Relaxed surfaces of Sc4P3 (R-3m)

Miller indices refer to the conventional cell with roughly a = 3.7 Å, c = 35.7 Å. A slab's termination, or an adsorbate's site, needn't be the most stable one. Unless it was free, the lattice is the bulk crystal's, which may come from another functional.

A (0001) slab (3 P and 4 Sc atoms), relaxed in r2SCAN:
7
Lattice="3.7517 0 0 -1.8758 3.249 0 0 0 23.7641" pbc="T T F"
Sc 0 0 7.471
P 1.876 1.083 8.797
Sc 0 2.166 10.412
P 0 0 11.882
Sc 1.876 1.083 13.352
P 0 2.166 14.967
Sc 0 0 16.293

A (01-18) slab (12 P and 16 Sc atoms), relaxed in r2SCAN:
28
Lattice="3.7517 0 0 0 14.5275 0 0 0 22.91" pbc="T T F"
P 0 6.837 7.347
P 0 10.578 7.395
P 0 14.29 7.455
Sc 1.876 5.153 7.626
Sc 1.876 8.757 7.605
Sc 1.876 12.381 7.641
Sc 1.876 1.419 7.868
Sc 0 3.209 10.128
P 1.876 4.962 10.131
Sc 0 6.872 10.125
Sc 0 10.547 10.122
Sc 0 14.219 10.128
P 1.876 8.702 10.154
P 1.876 12.458 10.22
P 0 3.033 12.69
Sc 1.876 1.272 12.782
Sc 1.876 4.944 12.788
P 0 6.789 12.756
Sc 1.876 8.619 12.785
P 0 10.529 12.779
Sc 1.876 12.282 12.782
Sc 0 14.072 15.042
Sc 0 3.11 15.269
Sc 0 6.734 15.305
Sc 0 10.338 15.284
P 1.876 1.201 15.455
P 1.876 4.913 15.515
P 1.876 8.654 15.562

A (0 1 -1 11) slab (15 P and 20 Sc atoms), relaxed in r2SCAN:
35
Lattice="3.7517 0 0 1.8758 16.6704 0 0 0 25.7799" pbc="T T F"
P 3.752 6.461 7.539
Sc 1.876 4.817 7.557
Sc 1.876 8.317 8.113
P 3.752 10.119 8.188
Sc 1.876 11.855 8.723
P 3.752 13.761 8.84
Sc 1.876 15.344 9.47
Sc 3.752 2.264 9.819
P 1.876 4.029 9.933
Sc 3.752 5.969 10.314
P 1.876 7.781 10.597
Sc 3.752 9.621 10.879
P 1.876 11.493 11.272
Sc 3.752 13.249 11.46
Sc 1.876 0.042 12.01
P 3.752 1.785 12.289
Sc 1.876 3.662 12.612
P 3.752 5.479 12.89
Sc 1.876 7.296 13.168
P 3.752 9.173 13.491
Sc 1.876 10.916 13.77
Sc 1.876 14.379 14.32
P 3.752 16.134 14.508
Sc 3.752 1.337 14.901
P 1.876 3.176 15.183
Sc 3.752 4.988 15.465
P 1.876 6.929 15.847
Sc 3.752 8.693 15.961
Sc 3.752 12.284 16.31
P 1.876 13.867 16.94
Sc 3.752 15.773 17.057
P 3.752 0.839 17.592
Sc 1.876 2.64 17.667
P 3.752 4.496 18.241
Sc 1.876 6.14 18.223

A (01-15) slab (12 P and 16 Sc atoms), relaxed in r2SCAN:
28
Lattice="3.7517 0 0 1.8758 12.857 0 0 0 25.9007" pbc="T T F"
P 1.876 2.203 7.718
Sc 3.752 3.875 8.02
Sc 3.752 0.357 8.276
P 3.752 11.392 8.388
Sc 1.876 9.642 8.947
P 3.752 7.697 9.037
Sc 1.876 6.132 9.743
Sc 1.876 2.658 10.365
P 3.752 0.931 10.79
Sc 3.752 11.904 11.059
P 1.876 10.092 11.465
Sc 3.752 8.307 11.834
P 1.876 6.44 12.249
Sc 3.752 4.723 12.568
Sc 3.752 1.292 13.333
P 3.752 12.432 13.652
Sc 1.876 10.565 14.067
P 3.752 8.78 14.436
Sc 1.876 6.968 14.842
P 3.752 5.084 15.111
Sc 1.876 3.357 15.536
Sc 3.752 12.74 16.158
P 1.876 11.175 16.864
Sc 3.752 9.23 16.954
P 1.876 7.48 17.513
Sc 3.752 5.658 17.625
Sc 3.752 2.14 17.881
P 1.876 3.812 18.183
